Relaxed structures from a DFT study of one Ne atom in amorphous Nb2O5

They can include metastable forms, forms that only their symmetry keeps from distorting, and reference structures, such as a clean host or a free molecule. Many lattices were held, and may come from another functional. Learned potentials proposed many of the starting structures, and made any amorphous part.

A cell of the film with one added Ne (30 Nb, 1 Ne and 75 O atoms), relaxed in r2SCAN+rVV10:
106
Lattice="11.1454 -0.0552 -0.0802 -0.0556 11.7971 -0.0985 -0.0822 -0.0988 11.8725" pbc="T T T"
O 2.014 6.636 0.048
O 8.344 10.385 0.11
O 4.608 4.936 0.278
Nb 9.352 8.746 0.632
O 5.558 10.689 0.746
O 0.238 0.243 0.777
O 2.143 2.366 0.792
Nb 3.499 6.89 1.03
O 3.62 8.781 1.116
O 2.792 11.455 1.137
O 9.459 6.858 1.17
O 7.51 4.772 1.27
O 4.864 2.864 1.575
O 0.341 5.149 1.593
Nb 5.824 4.793 1.78
O 7.784 8.58 1.972
O 10.324 9.81 1.959
Nb 3.996 10.389 2.015
O 5.425 6.666 2.134
O 2.994 5.287 2.237
Nb 10.718 11.565 2.49
O 9.368 0.851 2.575
Nb 9.379 5.632 2.565
O 9.523 3.713 2.705
O 2.075 7.567 2.731
O 7.067 2.095 2.923
O 4.873 0.217 3.035
O 1.168 0.982 3.171
Nb 6.647 7.984 3.246
O 5.245 9.175 3.223
Nb 5.194 1.953 3.349
Nb 1.535 5.674 3.404
O 2.74 10.018 3.515
O 5.654 4.221 3.642
O 7.847 6.166 3.583
O 10.756 6.192 3.657
Nb 8.696 2.451 3.809
O 3.432 2.43 4.08
O 1.172 3.952 4.181
Ne 9.707 8.566 4.316
Nb 1.651 2.173 4.465
Nb 2.372 8.435 4.474
O 10.635 11.242 4.459
O 2.28 6.459 4.922
O 5.696 6.859 4.949
O 7.257 8.759 4.919
O 10.438 2.066 4.985
O 7.902 3.675 4.952
O 8.205 0.78 5.069
O 5.725 1.648 5.245
Nb 6.48 5.127 5.198
O 0.873 8.854 5.527
O 3.813 8.667 5.705
Nb 9.96 0.493 5.949
Nb 5.694 8.7 6.03
O 1.727 1.339 6.159
O 5.18 4.423 6.306
O 5.868 10.686 6.285
Nb 6.637 0.588 6.44
O 7.618 5.628 6.692
O 9.936 10.401 6.849
Nb 0.342 9.351 7.298
O 8.398 0.5 7.384
O 10.852 0.984 7.683
O 5.983 8.073 7.669
O 1.775 10.428 7.709
O 3.146 3.03 7.776
O 5.865 1.354 7.998
Nb 1.833 1.739 8.063
Nb 4.719 4.172 8.197
O 0.511 7.842 8.308
O 0.703 3.267 8.491
O 6.511 4.008 8.521
Nb 8.034 5.385 8.493
O 9.257 6.77 8.57
O 3.321 0.573 8.654
O 4.313 5.843 8.707
Nb 9.267 11.244 8.74
O 9.155 3.816 8.892
O 3.723 8.642 9.082
O 10.475 9.769 9.157
Nb 3.12 10.373 9.181
O 7.707 10.62 9.284
Nb 10.433 2.567 9.484
O 6.832 6.304 9.654
Nb 5.288 7.456 9.679
Nb 5.109 1.14 9.762
O 4.881 10.968 9.775
Nb 10.394 7.809 9.881
O 9.539 0.92 9.987
O 1.153 1.305 10.016
O 4.621 3.059 10.021
O 10.889 6.005 10.444
O 6.19 8.888 10.496
O 2.075 10.628 10.616
O 8.728 8.079 10.717
O 6.554 0.791 10.852
O 2.265 4.144 10.958
O 10.767 3.319 11.135
Nb 6.61 10.603 11.177
O 3.744 1.191 11.251
O 4.473 7.055 11.251
O 10.986 8.472 11.573
Nb 0.688 4.972 11.675
Nb 1.702 0.581 11.782
Nb 3.592 3.092 11.816

A cell of the film (30 Nb and 75 O atoms), relaxed in r2SCAN+rVV10:
105
Lattice="11.1454 -0.0552 -0.0802 -0.0556 11.7971 -0.0985 -0.0822 -0.0988 11.8725" pbc="T T T"
Nb 3.654 3.189 -0.035
O 1.994 6.651 0.091
O 8.334 10.387 0.111
O 4.577 4.945 0.31
Nb 9.339 8.749 0.643
O 0.232 0.222 0.809
O 2.132 2.356 0.818
O 5.557 10.689 0.77
Nb 3.499 6.886 1.055
O 9.441 6.855 1.168
O 3.646 8.771 1.155
O 2.791 11.437 1.151
O 7.495 4.767 1.267
O 4.856 2.865 1.584
O 0.318 5.168 1.628
Nb 5.817 4.795 1.796
O 7.772 8.581 1.974
O 10.299 9.793 1.998
Nb 3.994 10.389 2.05
O 5.42 6.669 2.152
O 2.977 5.295 2.275
Nb 10.7 11.552 2.521
O 9.355 0.846 2.596
Nb 9.381 5.646 2.579
O 9.511 3.726 2.73
O 2.073 7.576 2.76
O 7.055 2.101 2.933
O 4.865 0.223 3.053
O 1.147 0.976 3.198
Nb 6.659 7.982 3.266
O 5.26 9.184 3.279
Nb 5.18 1.961 3.365
Nb 1.515 5.686 3.431
O 2.737 10.023 3.539
O 7.832 6.155 3.588
O 5.64 4.218 3.658
O 10.735 6.246 3.677
Nb 8.68 2.454 3.821
O 3.412 2.437 4.082
O 1.145 3.962 4.199
Nb 1.632 2.182 4.479
Nb 2.35 8.442 4.5
O 10.616 11.237 4.489
O 7.302 8.724 4.937
O 10.424 2.068 5.001
O 7.885 3.672 4.97
O 2.245 6.469 4.956
O 5.689 6.858 4.963
O 8.187 0.787 5.084
Nb 6.464 5.123 5.215
O 5.709 1.659 5.259
O 0.811 8.86 5.505
O 3.806 8.667 5.716
Nb 9.941 0.499 5.969
Nb 5.698 8.7 6.023
O 1.714 1.356 6.175
O 5.158 4.421 6.32
O 5.879 10.685 6.27
Nb 6.623 0.595 6.453
O 7.599 5.614 6.714
O 9.885 10.402 6.864
Nb 0.298 9.351 7.284
O 8.379 0.528 7.407
O 10.846 0.971 7.697
O 5.961 8.086 7.67
O 1.744 10.409 7.709
O 3.112 3.038 7.798
O 5.828 1.343 8.008
Nb 1.799 1.745 8.084
Nb 4.689 4.172 8.209
O 0.454 7.839 8.285
O 0.671 3.269 8.525
O 6.48 3.998 8.543
Nb 8.004 5.369 8.517
O 9.229 6.749 8.601
O 3.281 0.572 8.67
O 4.286 5.845 8.713
Nb 9.241 11.248 8.755
O 9.125 3.807 8.936
O 3.698 8.643 9.088
O 10.448 9.771 9.166
Nb 3.087 10.372 9.185
O 7.678 10.625 9.289
Nb 10.414 2.573 9.537
O 6.799 6.304 9.664
Nb 5.261 7.459 9.688
Nb 5.08 1.136 9.778
O 4.847 10.968 9.789
Nb 10.362 7.816 9.884
O 9.52 0.919 10.011
O 4.587 3.057 10.039
O 1.127 1.311 10.051
O 10.892 6.02 10.453
O 6.164 8.891 10.508
O 2.048 10.625 10.625
O 8.704 8.076 10.727
O 6.53 0.79 10.862
O 2.239 4.151 10.994
O 10.744 3.337 11.179
Nb 6.591 10.602 11.19
O 3.723 1.187 11.27
O 4.444 7.053 11.256
O 10.964 8.482 11.579
Nb 0.672 4.997 11.705
Nb 1.69 0.571 11.806

A cell of the film with one added Ne (30 Nb, 1 Ne and 75 O atoms), relaxed in r2SCAN+rVV10:
106
Lattice="11.7653 0.346 0.4624 0.3379 11.7713 0.1932 0.4582 0.1955 11.7374" pbc="T T T"
O 2.014 7.248 0.269
O 4.156 9.041 0.539
O 4.386 5.956 0.877
O 6.86 7.866 0.896
Nb 3.66 10.766 0.964
O 4.154 2.126 1.093
O 2.58 4.083 1.183
O 8.59 5.148 1.189
Nb 3.325 7.569 1.554
Nb 4.39 4.091 1.748
O 8.665 0.843 1.802
O 2.122 0.3 1.931
O 11.383 7.341 1.981
O 11.713 11.965 1.97
Nb 2.212 2.199 2.087
O 8.886 7.632 2.097
O 2.352 9.468 2.196
O 4.809 11.001 2.453
O 7.132 3.381 2.724
Nb 0.874 10.506 2.74
O 4.995 7.7 2.781
Nb 7.079 8.178 2.803
O 7.163 10.011 2.781
O 0.567 2.504 2.874
O 2.244 7.027 3.002
Nb 8.318 4.85 3.063
Nb 8.239 1.804 3.238
O 3.436 2.857 3.249
O 9.617 3.185 3.271
O 4.73 5.042 3.345
O 11.201 9.637 3.381
O 6.363 1.056 3.521
O 7.076 6.183 3.48
Nb 10.358 7.905 3.514
O 10.015 5.676 3.702
Nb 6.067 11.168 3.936
O 0.996 4.957 4.18
Nb 11.227 4.151 4.297
O 8.665 8.347 4.403
O 1.055 11.159 4.422
Nb 5.071 6.522 4.516
O 8.735 0.72 4.679
Nb 1.481 6.67 4.782
O 6.164 8.249 4.769
O 11.37 7.484 5.006
O 8.12 4.295 5.097
O 3.425 6.823 5.234
O 4.609 11.397 5.187
O 7.278 10.566 5.385
O 1.4 8.643 5.497
O 10.866 3.601 5.864
O 5.832 5.696 6.011
Nb 7.585 8.553 6.223
Nb 0.776 10.189 6.24
O 10.757 10.815 6.495
Nb 8.813 11.547 6.548
Nb 7.546 4.98 6.64
O 1.3 6.058 6.666
O 8.215 6.777 6.669
O 2.224 11.473 6.832
Nb 4.03 11.753 6.917
O 6.367 3.258 7.061
O 9.368 1.286 7.226
O 8.642 9.693 7.244
O 7.059 0.577 7.298
O 4.025 1.687 7.394
O 6.147 8.423 7.444
O 3.632 4.521 7.629
O 3.579 7.271 7.944
O 8.553 4.021 7.956
O 4.731 10.48 7.997
O 0.797 9.69 8.121
Nb 7.996 2.193 8.159
Ne 11.856 2.501 8.24
Nb 4.807 3.257 8.207
Nb 2.211 5.879 8.243
Nb 4.66 8.54 8.686
O 1.554 4.199 9.144
O 5.838 4.901 9.092
O 6.269 2.195 9.371
O 1.248 6.86 9.476
O 3.196 9.364 9.65
O 8.812 1.862 9.781
Nb 1.467 10.044 9.858
O 0.879 11.882 9.878
O 3.982 2.91 10.038
O 5.405 7.643 10.12
O 3.575 5.483 10.349
Nb 5.741 5.781 10.669
Nb 2.392 4.131 10.778
O 7.603 6.199 10.752
Nb 5.536 1.929 11.163
O 10.448 7.372 11.304
O 9.736 11.161 11.338
Nb 0.717 0.841 11.448
O 5.023 12 11.367
Nb 9.105 1.041 11.501
O 0.93 5.158 11.537
O 12.291 9.369 11.483
O 2.412 11.073 11.587
O 10.822 1.999 11.68
O 1.878 2.336 11.735
O 7.163 1.399 11.812
O 5.926 4.085 11.784
Nb 12.387 7.373 11.91
Nb 8.802 6.97 12.023

A cell of the film with one added Ne (30 Nb, 1 Ne and 75 O atoms), relaxed in r2SCAN+rVV10:
106
Lattice="11.7653 0.346 0.4624 0.3379 11.7713 0.1932 0.4582 0.1955 11.7374" pbc="T T T"
O 2.014 7.252 0.267
O 4.155 9.045 0.539
O 4.383 5.957 0.873
O 6.862 7.862 0.897
Nb 3.657 10.769 0.964
O 4.148 2.127 1.091
O 2.573 4.085 1.181
O 8.596 5.144 1.191
Nb 3.325 7.571 1.552
Nb 4.383 4.092 1.744
O 8.666 0.843 1.807
O 2.121 0.302 1.932
O 11.385 7.343 1.982
O 11.713 11.966 1.966
Nb 2.206 2.201 2.087
O 8.886 7.625 2.101
O 2.349 9.471 2.192
O 4.811 11.005 2.45
O 7.14 3.38 2.728
Nb 0.87 10.507 2.737
O 4.996 7.698 2.777
Nb 7.08 8.175 2.804
O 7.163 10.008 2.782
O 0.567 2.504 2.886
O 2.245 7.029 3
Nb 8.324 4.85 3.066
Nb 8.243 1.804 3.244
O 3.433 2.859 3.246
O 9.623 3.183 3.283
O 4.729 5.042 3.34
O 11.198 9.637 3.38
O 6.366 1.055 3.524
O 7.077 6.179 3.482
Nb 10.359 7.904 3.517
O 10.019 5.675 3.712
Nb 6.069 11.168 3.935
O 0.996 4.96 4.18
Nb 11.228 4.148 4.315
O 8.665 8.346 4.404
O 1.051 11.161 4.419
Nb 5.072 6.519 4.513
O 8.736 0.719 4.685
Nb 1.483 6.673 4.78
O 6.165 8.245 4.769
O 11.371 7.487 5.01
O 8.123 4.292 5.101
O 3.428 6.827 5.231
O 4.61 11.396 5.185
O 7.279 10.564 5.386
O 1.403 8.646 5.494
O 10.885 3.602 5.888
O 5.827 5.688 6.009
Nb 7.584 8.551 6.223
Nb 0.776 10.19 6.237
O 10.756 10.813 6.495
Nb 7.54 4.976 6.641
Nb 8.813 11.544 6.552
O 1.308 6.062 6.663
O 8.208 6.773 6.667
O 2.224 11.473 6.829
Nb 4.032 11.752 6.915
O 6.364 3.252 7.061
O 9.368 1.284 7.233
O 8.643 9.688 7.245
O 7.059 0.573 7.302
O 4.025 1.685 7.394
O 6.146 8.422 7.445
O 3.631 4.52 7.629
O 3.581 7.27 7.944
O 8.546 4.02 7.96
O 4.731 10.479 7.996
O 0.797 9.692 8.118
Nb 7.995 2.191 8.163
Nb 4.805 3.254 8.208
Nb 2.212 5.879 8.243
Ne 10.421 6.219 8.547
Nb 4.66 8.539 8.686
O 1.548 4.195 9.139
O 5.836 4.901 9.09
O 6.267 2.195 9.374
O 1.249 6.861 9.476
O 3.195 9.366 9.647
O 8.806 1.859 9.788
Nb 1.468 10.051 9.854
O 0.881 11.892 9.868
O 3.977 2.909 10.038
O 5.404 7.642 10.121
O 3.571 5.481 10.345
Nb 5.741 5.78 10.667
Nb 2.386 4.13 10.774
O 7.604 6.194 10.751
Nb 5.533 1.929 11.164
O 10.446 7.379 11.308
O 9.733 11.158 11.343
Nb 0.713 0.844 11.441
O 5.02 12 11.365
Nb 9.099 1.038 11.506
O 0.926 5.162 11.533
O 12.293 9.373 11.477
O 2.41 11.079 11.583
O 10.816 1.997 11.68
O 1.872 2.339 11.736
O 7.158 1.396 11.819
O 5.924 4.085 11.784
Nb 12.387 7.378 11.909
Nb 8.803 6.966 12.025

A cell of the film with one added Ne (30 Nb, 1 Ne and 75 O atoms), relaxed in r2SCAN+rVV10:
106
Lattice="11.7653 0.346 0.4624 0.3379 11.7713 0.1932 0.4582 0.1955 11.7374" pbc="T T T"
O 2.013 7.25 0.267
O 4.155 9.043 0.537
O 4.383 5.956 0.874
O 6.862 7.863 0.896
Nb 3.659 10.767 0.964
O 4.149 2.126 1.092
O 2.575 4.083 1.182
O 8.596 5.146 1.192
Nb 3.324 7.57 1.551
Nb 4.385 4.091 1.745
O 8.666 0.841 1.805
O 2.122 0.301 1.932
O 11.383 7.341 1.98
O 11.714 11.965 1.966
Nb 2.209 2.2 2.087
O 8.886 7.626 2.1
O 2.35 9.469 2.193
O 4.811 11.001 2.45
O 7.139 3.38 2.728
Nb 0.871 10.505 2.737
O 4.995 7.698 2.778
Nb 7.08 8.175 2.804
O 7.165 10.008 2.781
O 0.568 2.502 2.884
O 2.245 7.027 2.999
Nb 8.324 4.85 3.066
Nb 8.242 1.803 3.241
O 3.435 2.858 3.247
O 9.622 3.182 3.281
O 4.73 5.041 3.341
O 11.199 9.635 3.379
O 6.365 1.055 3.522
O 7.078 6.18 3.481
Nb 10.359 7.903 3.515
O 10.019 5.674 3.711
Nb 6.069 11.167 3.934
O 0.996 4.958 4.179
Nb 11.228 4.145 4.312
O 8.666 8.345 4.404
O 1.052 11.16 4.419
Nb 5.072 6.52 4.514
O 8.736 0.719 4.683
Nb 1.482 6.671 4.78
O 6.165 8.246 4.769
O 11.372 7.486 5.007
O 8.124 4.295 5.102
O 3.426 6.823 5.232
O 4.61 11.396 5.184
O 7.279 10.564 5.384
O 1.403 8.644 5.494
O 10.886 3.595 5.884
O 5.831 5.692 6.009
Nb 7.585 8.551 6.223
Nb 0.776 10.189 6.236
O 10.756 10.811 6.493
Nb 7.543 4.979 6.642
Nb 8.814 11.545 6.551
O 1.301 6.058 6.664
O 8.213 6.775 6.673
O 2.225 11.472 6.827
Nb 4.032 11.752 6.914
O 6.366 3.255 7.062
O 9.37 1.282 7.234
O 8.641 9.69 7.245
O 7.059 0.575 7.299
O 4.026 1.685 7.394
O 6.145 8.421 7.442
O 3.633 4.52 7.626
O 3.577 7.269 7.943
O 8.55 4.019 7.957
O 4.731 10.478 7.994
O 0.797 9.692 8.118
Nb 7.996 2.191 8.162
Nb 4.806 3.255 8.207
Nb 2.21 5.876 8.241
Nb 4.659 8.538 8.684
O 1.553 4.191 9.138
O 5.837 4.901 9.09
O 6.268 2.194 9.372
O 1.243 6.855 9.473
O 3.195 9.365 9.646
O 8.807 1.863 9.787
Nb 1.468 10.051 9.853
O 0.883 11.893 9.868
O 3.979 2.909 10.038
O 5.403 7.641 10.119
Ne 10.327 4.546 10.168
O 3.571 5.482 10.345
Nb 5.74 5.78 10.667
Nb 2.388 4.13 10.775
O 7.602 6.195 10.753
Nb 5.534 1.929 11.163
O 10.445 7.385 11.307
O 9.732 11.159 11.338
Nb 0.715 0.843 11.442
O 5.021 12 11.365
Nb 9.1 1.038 11.504
O 0.927 5.16 11.532
O 12.294 9.372 11.476
O 2.411 11.077 11.583
O 10.818 1.995 11.682
O 1.874 2.338 11.736
O 7.16 1.396 11.817
O 5.924 4.085 11.784
Nb 12.385 7.376 11.907
Nb 8.803 6.967 12.024

A cell of the film with one added Ne (30 Nb, 1 Ne and 75 O atoms), relaxed in r2SCAN+rVV10:
106
Lattice="11.7653 0.346 0.4624 0.3379 11.7713 0.1932 0.4582 0.1955 11.7374" pbc="T T T"
O 2.012 7.247 0.269
O 4.152 9.042 0.538
O 4.381 5.954 0.875
O 6.862 7.863 0.896
Nb 3.656 10.766 0.965
O 4.148 2.124 1.095
O 2.573 4.082 1.184
O 8.596 5.144 1.194
Nb 3.323 7.569 1.553
Nb 4.383 4.09 1.747
O 8.665 0.842 1.807
O 2.121 0.298 1.937
O 11.381 7.339 1.979
O 11.711 11.965 1.968
Nb 2.207 2.197 2.09
O 8.885 7.625 2.099
O 2.348 9.467 2.194
O 4.81 11 2.451
O 7.138 3.381 2.732
Nb 0.869 10.504 2.738
O 4.994 7.697 2.777
Nb 7.079 8.176 2.803
O 7.163 10.008 2.781
O 0.566 2.5 2.887
O 2.243 7.026 3.002
Nb 8.323 4.85 3.069
Nb 8.24 1.803 3.244
O 3.433 2.857 3.25
O 9.621 3.182 3.285
O 4.729 5.04 3.343
O 11.198 9.633 3.378
O 6.363 1.055 3.521
O 7.077 6.18 3.482
Nb 10.357 7.901 3.517
O 10.019 5.673 3.712
Nb 6.067 11.168 3.934
O 0.996 4.957 4.178
Nb 11.228 4.145 4.314
O 8.665 8.346 4.403
O 1.046 11.153 4.423
Nb 5.071 6.52 4.515
O 8.733 0.719 4.686
Nb 1.482 6.669 4.782
O 6.163 8.247 4.767
O 11.371 7.484 5.009
O 8.125 4.298 5.106
O 3.427 6.827 5.232
O 4.608 11.397 5.183
O 7.276 10.566 5.385
O 1.396 8.638 5.506
O 10.886 3.597 5.887
O 5.829 5.691 6.01
Nb 7.58 8.554 6.224
Nb 0.771 10.187 6.241
O 10.751 10.809 6.502
Nb 7.543 4.982 6.646
Nb 8.809 11.547 6.554
O 1.309 6.049 6.663
O 8.209 6.779 6.67
O 2.222 11.472 6.827
Nb 4.028 11.751 6.914
O 6.369 3.255 7.064
O 9.367 1.288 7.232
O 8.631 9.694 7.249
O 7.058 0.578 7.304
O 4.026 1.683 7.394
O 6.142 8.42 7.443
O 3.634 4.518 7.63
O 3.576 7.268 7.946
O 8.55 4.026 7.964
O 4.727 10.476 7.992
O 0.798 9.695 8.124
Nb 7.997 2.196 8.164
Nb 4.807 3.251 8.209
Nb 2.212 5.871 8.244
Ne 10.594 7.619 8.217
Nb 4.656 8.537 8.685
O 1.55 4.188 9.141
O 5.837 4.9 9.092
O 6.268 2.195 9.376
O 1.247 6.853 9.476
O 3.195 9.366 9.651
O 8.807 1.864 9.789
Nb 1.468 10.052 9.859
O 0.879 11.893 9.872
O 3.978 2.906 10.039
O 5.403 7.64 10.119
O 3.57 5.478 10.346
Nb 5.739 5.778 10.669
Nb 2.386 4.127 10.777
O 7.601 6.191 10.756
Nb 5.532 1.928 11.166
O 10.445 7.371 11.303
O 9.735 11.161 11.341
Nb 0.71 0.844 11.445
O 5.017 12 11.367
Nb 9.099 1.04 11.507
O 0.926 5.157 11.534
O 12.291 9.368 11.476
O 2.407 11.077 11.587
O 10.815 2.001 11.685
O 1.874 2.335 11.739
O 7.157 1.393 11.819
O 5.922 4.082 11.786
Nb 12.386 7.373 11.908
Nb 8.803 6.964 12.025

A cell of the film with one added Ne (30 Nb, 1 Ne and 75 O atoms), relaxed in r2SCAN+rVV10:
106
Lattice="11.7653 0.346 0.4624 0.3379 11.7713 0.1932 0.4582 0.1955 11.7374" pbc="T T T"
O 2.005 7.227 0.274
O 4.148 9.021 0.544
O 4.375 5.934 0.881
O 6.85 7.839 0.902
Nb 3.651 10.745 0.968
O 4.142 2.103 1.097
O 2.568 4.062 1.185
O 8.582 5.126 1.199
Nb 3.314 7.548 1.557
O 8.659 0.824 1.801
Nb 4.378 4.069 1.753
O 2.111 0.278 1.934
O 11.374 7.321 1.986
O 11.703 11.94 1.969
Nb 2.201 2.177 2.088
O 8.877 7.611 2.102
O 2.34 9.448 2.197
O 4.797 10.98 2.46
O 7.124 3.358 2.734
Nb 0.862 10.484 2.744
O 4.985 7.677 2.786
Nb 7.07 8.154 2.808
O 7.152 9.987 2.786
O 0.556 2.484 2.876
O 2.235 7.007 3.006
Nb 8.309 4.826 3.074
Nb 8.232 1.779 3.241
O 3.424 2.836 3.251
O 9.608 3.161 3.283
O 4.719 5.02 3.35
O 11.189 9.615 3.387
O 6.355 1.031 3.524
O 7.067 6.16 3.487
Nb 10.348 7.883 3.521
O 10.008 5.654 3.709
Nb 6.057 11.145 3.94
O 0.989 4.938 4.184
Nb 11.22 4.131 4.305
O 8.655 8.324 4.408
O 1.044 11.14 4.425
Nb 5.061 6.501 4.52
O 8.729 0.687 4.675
Nb 1.472 6.652 4.787
O 6.155 8.227 4.774
O 11.36 7.463 5.013
O 8.114 4.278 5.109
O 3.416 6.804 5.239
O 4.604 11.373 5.197
O 7.27 10.543 5.389
O 1.39 8.625 5.497
O 10.867 3.581 5.874
O 5.822 5.676 6.016
Nb 7.575 8.533 6.229
Nb 0.768 10.171 6.245
O 10.749 10.801 6.508
Nb 8.803 11.525 6.55
Nb 7.535 4.962 6.65
O 1.291 6.041 6.671
O 8.205 6.758 6.679
O 2.213 11.455 6.837
Nb 4.021 11.733 6.925
O 6.358 3.236 7.065
O 9.352 1.28 7.209
O 8.637 9.671 7.247
O 7.05 0.549 7.306
O 4.016 1.667 7.399
O 6.138 8.409 7.45
O 3.623 4.502 7.633
O 3.574 7.25 7.949
O 8.54 4.005 7.968
O 4.716 10.461 8.01
O 0.793 9.664 8.123
Nb 7.986 2.173 8.159
Nb 4.798 3.237 8.212
Nb 2.202 5.86 8.248
Ne 11.731 2.498 8.343
Nb 4.652 8.518 8.694
O 1.545 4.18 9.146
O 5.829 4.881 9.095
O 6.26 2.175 9.376
O 1.241 6.842 9.481
O 3.186 9.334 9.66
O 8.804 1.828 9.777
Nb 1.458 10.019 9.862
O 0.867 11.855 9.88
O 3.971 2.889 10.043
O 5.399 7.62 10.127
O 3.566 5.462 10.353
Nb 5.732 5.759 10.674
Nb 2.383 4.109 10.781
O 7.595 6.171 10.758
Nb 5.528 1.91 11.167
O 10.438 7.349 11.309
O 9.725 11.135 11.347
Nb 0.707 0.818 11.448
O 5.018 11.979 11.373
Nb 9.096 1.017 11.501
O 0.92 5.137 11.54
O 12.28 9.348 11.488
O 2.407 11.054 11.585
O 10.813 1.976 11.678
O 1.867 2.314 11.737
O 7.157 1.381 11.816
O 5.916 4.063 11.79
Nb 12.375 7.351 11.915
Nb 8.793 6.944 12.031

A cell of the film with one added Ne (30 Nb, 1 Ne and 75 O atoms), relaxed in r2SCAN+rVV10:
106
Lattice="11.7653 0.346 0.4624 0.3379 11.7713 0.1932 0.4582 0.1955 11.7374" pbc="T T T"
O 2.015 7.288 0.276
O 4.16 9.081 0.547
O 4.386 5.995 0.88
O 6.866 7.897 0.904
Nb 3.665 10.806 0.976
O 4.152 2.164 1.097
O 2.579 4.122 1.189
O 8.6 5.181 1.207
Nb 3.329 7.609 1.556
O 8.672 0.889 1.812
Nb 4.388 4.13 1.753
O 2.128 0.339 1.941
O 11.386 7.38 1.986
O 11.715 12.014 1.97
Nb 2.212 2.238 2.094
O 8.889 7.663 2.108
O 2.352 9.511 2.196
O 4.821 11.041 2.452
O 7.146 3.421 2.747
Nb 0.869 10.547 2.735
O 5.001 7.737 2.787
Nb 7.083 8.214 2.811
O 7.17 10.047 2.786
O 0.574 2.544 2.896
O 2.251 7.071 3.008
Nb 8.33 4.891 3.083
Nb 8.251 1.844 3.254
O 3.44 2.897 3.252
O 9.629 3.223 3.3
O 4.733 5.081 3.35
O 11.198 9.675 3.377
O 6.373 1.095 3.531
O 7.082 6.221 3.494
Nb 10.362 7.942 3.523
O 10.026 5.716 3.723
Nb 6.08 11.207 3.942
O 1.003 5.004 4.186
Nb 11.238 4.189 4.326
O 8.669 8.386 4.413
O 1.039 11.198 4.418
Nb 5.075 6.561 4.521
O 8.746 0.751 4.689
Nb 1.488 6.718 4.788
O 6.167 8.29 4.776
O 11.378 7.532 5.017
O 8.134 4.343 5.12
O 3.432 6.868 5.242
O 4.613 11.435 5.182
O 7.283 10.61 5.391
O 1.41 8.69 5.503
O 10.899 3.644 5.9
O 5.834 5.734 6.018
Nb 7.585 8.595 6.231
Nb 0.785 10.237 6.245
O 10.762 10.854 6.526
Nb 8.821 11.589 6.562
Nb 7.546 5.024 6.659
O 1.31 6.098 6.67
O 8.211 6.822 6.686
O 2.213 11.553 6.802
Nb 4.022 11.8 6.906
O 6.374 3.295 7.069
O 9.373 1.341 7.227
O 7.068 0.613 7.315
O 8.639 9.736 7.252
O 4.036 1.726 7.393
O 6.147 8.476 7.452
O 3.638 4.558 7.634
O 8.551 4.07 7.979
O 3.582 7.309 7.954
O 4.689 10.514 7.99
O 0.85 9.749 8.126
Nb 8.003 2.237 8.17
Nb 4.812 3.293 8.214
Nb 2.216 5.913 8.248
Ne 10.651 7.802 8.181
Nb 4.66 8.577 8.696
O 1.556 4.229 9.146
O 5.843 4.942 9.094
O 6.273 2.237 9.381
O 1.252 6.892 9.481
O 3.213 9.39 9.689
O 8.813 1.891 9.79
Nb 1.49 10.091 9.879
O 0.886 11.933 9.874
O 3.983 2.946 10.042
O 5.416 7.677 10.125
O 3.577 5.519 10.352
Nb 5.746 5.817 10.674
Nb 2.392 4.168 10.781
O 7.61 6.225 10.763
Nb 5.535 1.964 11.169
O 10.449 7.407 11.312
Nb 0.712 0.889 11.442
O 9.74 11.197 11.357
O 5.019 12.038 11.369
Nb 9.102 1.077 11.513
O 0.931 5.196 11.54
O 12.291 9.405 11.476
O 2.408 11.117 11.592
O 10.816 2.044 11.684
O 1.878 2.377 11.743
O 7.161 1.429 11.822
O 5.928 4.123 11.793
Nb 12.388 7.411 11.914
Nb 8.807 6.998 12.035
